Relaxed structures: Pt2Pd4B

In Pt2Pd4B, one Pd atom in 16 was replaced by Fe or In. All runs used one cell of 28 atoms, in which the atoms and the lattice relaxed.

Pt2Pd4B (Fddd), relaxed in r2SCAN:
{"group": "Fddd", "origin": 2, "cell": {"a": 5.736, "b": 8.028, "c": 17.188}, "sites": [["B", "8b", 0.125, 0.125, 0.625], ["Pd", "32h", 0.1171, 0.3745, 0.4603], ["Pt", "16f", 0.125, 0.371, 0.125]]}

Pt2Pd4B (Fddd), relaxed in PBEsol:
{"group": "Fddd", "origin": 2, "cell": {"a": 5.687, "b": 7.952, "c": 17.091}, "sites": [["B", "8b", 0.125, 0.125, 0.625], ["Pd", "32h", 0.1176, 0.3744, 0.4607], ["Pt", "16f", 0.125, 0.3685, 0.125]]}

Pt2Pd4B (Fddd), relaxed in HSE06:
{"group": "Fddd", "origin": 2, "cell": {"a": 5.717, "b": 8.047, "c": 17.164}, "sites": [["B", "8b", 0.125, 0.125, 0.625], ["Pd", "32h", 0.1179, 0.3747, 0.4598], ["Pt", "16f", 0.125, 0.3727, 0.125]]}

Fe substituting for Pd in Pt2Pd4B (Fddd), 1 in 16, spin-polarized, relaxed in r2SCAN:
28
Lattice="-5.7713 -0.0005 0.0276 0.0008 7.9568 -0.0108 0.0417 3.9899 -8.5874" pbc="T T T"
Pt 0.007 5.981 -8.551
Pt -2.824 6.061 -8.56
Pt -2.828 9.877 -8.567
B -2.831 3.99 -8.544
Pt 0.008 9.96 -8.549
Pd -4.348 3.997 -7.118
Pd -1.37 3.996 -7.092
Pd -4.23 7.974 -7.094
Fe -1.525 7.962 -7.116
Pd -5.728 6.023 -5.75
Pd -2.901 5.993 -5.756
Pd -0.041 9.922 -5.786
Pd -2.819 9.95 -5.768
Pt -1.433 7.999 -4.354
B -4.315 1.999 -4.267
Pt -1.43 3.935 -4.28
Pt -4.325 4.022 -4.307
B -1.418 5.96 -4.276
Pt -4.317 7.924 -4.268
Pd -2.816 1.96 -2.824
Pd -0.029 1.973 -2.832
Pd -5.709 5.976 -2.797
Pd -2.909 5.994 -2.829
Pd -4.224 3.97 -1.503
Pd -1.457 3.98 -1.455
Pd -1.399 7.949 -1.437
Pd -4.372 7.961 -1.403
B -5.652 3.981 -0.084

Fe substituting for Pd in Pt2Pd4B (Fddd), 1 in 16, spin-polarized, relaxed in PBEsol:
28
Lattice="-5.7013 -0.001 0.014 0.0014 7.9154 -0.0108 0.0217 3.9692 -8.5243" pbc="T T T"
B -2.815 3.97 -8.496
Pt -0.006 5.926 -8.498
Pt -2.814 6.035 -8.507
Pt -2.815 9.821 -8.514
Pt -0.004 9.932 -8.497
Pd -4.307 3.973 -7.064
Fe -1.507 7.923 -7.06
Pd -1.368 3.977 -7.043
Pd -4.195 7.933 -7.047
Pd -0.043 9.872 -5.751
Pd -5.663 5.989 -5.729
Pd -2.87 5.961 -5.731
Pd -2.79 9.898 -5.744
B -4.268 1.989 -4.254
Pt -1.419 3.9 -4.252
Pt -4.276 4.017 -4.279
B -1.408 5.928 -4.255
Pt -1.424 7.97 -4.324
Pt -4.269 7.869 -4.246
Pd -2.795 1.958 -2.801
Pd -0.035 1.968 -2.807
Pd -5.649 5.939 -2.786
Pd -2.88 5.951 -2.805
Pd -4.202 3.949 -1.486
Pd -1.384 7.908 -1.452
Pd -1.449 3.959 -1.447
Pd -4.319 7.918 -1.42
B -5.627 3.959 -0.045

In substituting for Pd in Pt2Pd4B (Fddd), 1 in 16, relaxed in r2SCAN:
28
Lattice="-5.822 0.0013 0.0543 -0.0019 7.9572 -0.0043 0.0809 3.9831 -8.6511" pbc="T T T"
B -2.837 3.983 -8.603
Pt 0.048 5.984 -8.63
Pt 0.045 9.947 -8.622
Pd -4.368 3.994 -7.171
Pd -1.364 3.991 -7.151
In -1.502 7.948 -7.069
Pd -4.302 7.966 -7.124
Pd -2.929 5.955 -5.75
Pd -2.858 9.985 -5.762
Pd -0.015 9.966 -5.798
Pd -5.755 5.973 -5.733
B -4.338 1.992 -4.25
Pt -1.43 3.932 -4.295
Pt -4.345 4.019 -4.322
B -1.412 5.953 -4.281
Pt -4.344 7.923 -4.275
Pt -1.408 7.994 -4.277
Pd -2.813 1.949 -2.834
Pd -0.004 1.985 -2.841
Pd -5.737 5.965 -2.783
Pd -2.915 6.012 -2.842
Pd -4.185 3.971 -1.564
Pd -1.443 3.984 -1.469
Pd -4.419 7.961 -1.405
Pd -1.405 7.95 -1.412
B -5.591 3.986 -0.194
Pt -2.929 2.048 0.011
Pt -2.935 5.91 0.01

In substituting for Pd in Pt2Pd4B (Fddd), 1 in 16, relaxed in PBEsol:
28
Lattice="-5.7646 0.0024 0.0535 -0.0033 7.9063 -0.0027 0.0787 3.9559 -8.5934" pbc="T T T"
Pt 0.051 5.923 -8.578
Pt 0.046 9.903 -8.57
B -2.812 3.956 -8.55
Pd -4.324 3.964 -7.116
Pd -1.354 3.965 -7.099
Pd -4.269 7.916 -7.067
In -1.481 7.896 -7.02
Pd -0.014 9.903 -5.759
Pd -5.698 5.931 -5.7
Pd -2.9 5.914 -5.72
Pd -2.834 9.922 -5.727
Pt -1.416 3.892 -4.266
Pt -4.302 4.009 -4.291
B -1.398 5.916 -4.26
B -4.295 1.98 -4.223
Pt -4.3 7.858 -4.244
Pt -1.399 7.958 -4.24
Pd -2.788 1.94 -2.805
Pd -0.003 1.974 -2.815
Pd -5.684 5.926 -2.76
Pd -2.884 5.968 -2.816
Pd -4.153 3.945 -1.557
Pd -1.428 3.96 -1.462
Pd -4.374 7.91 -1.407
Pd -1.394 7.899 -1.41
B -5.543 3.962 -0.178
Pt -2.906 2.047 0.01
Pt -2.911 5.86 0.009

In substituting for Pd in Pt2Pd4B (Fddd), 1 in 16, relaxed in HSE06:
28
Lattice="-5.8035 0.0005 0.0485 -0.0007 7.9537 -0.0043 0.0725 3.9814 -8.6548" pbc="T T T"
B -2.835 3.981 -8.609
Pt 0.039 5.992 -8.633
Pt 0.038 9.93 -8.627
Pd -4.354 3.991 -7.185
Pd -1.372 3.987 -7.167
In -1.5 7.944 -7.074
Pd -4.298 7.96 -7.139
Pd -2.914 5.955 -5.752
Pd -2.856 9.977 -5.764
Pd -0.015 9.961 -5.795
Pd -5.748 5.968 -5.736
B -4.328 1.989 -4.256
Pt -1.428 3.943 -4.298
Pt -4.332 4.006 -4.327
B -1.412 5.952 -4.283
Pt -4.332 7.928 -4.283
Pt -1.409 7.983 -4.283
Pd -2.903 6.005 -2.851
Pd -2.816 1.952 -2.845
Pd 0 1.985 -2.849
Pd -5.729 5.964 -2.798
Pd -4.182 3.972 -1.56
Pd -1.433 3.98 -1.459
Pd -1.409 7.949 -1.411
Pd -4.397 7.955 -1.401
B -5.567 3.982 -0.202
Pt -2.923 2.039 0.009
Pt -2.925 5.914 0.01
